Relaxed crystal structures

K2Mg2Si2O7 (P-31m), relaxed in r2SCAN:
{"group": "P-31m", "cell": {"a": 5.073, "c": 6.585}, "sites": [["K", "2c", "1/3", "2/3", 0], ["Mg", "2d", "1/3", "2/3", 0.5], ["Si", "2e", 0, 0, 0.2577], ["O", "1a", 0, 0, 0], ["O", "6k", 0.3111, 0, 0.3192]]}
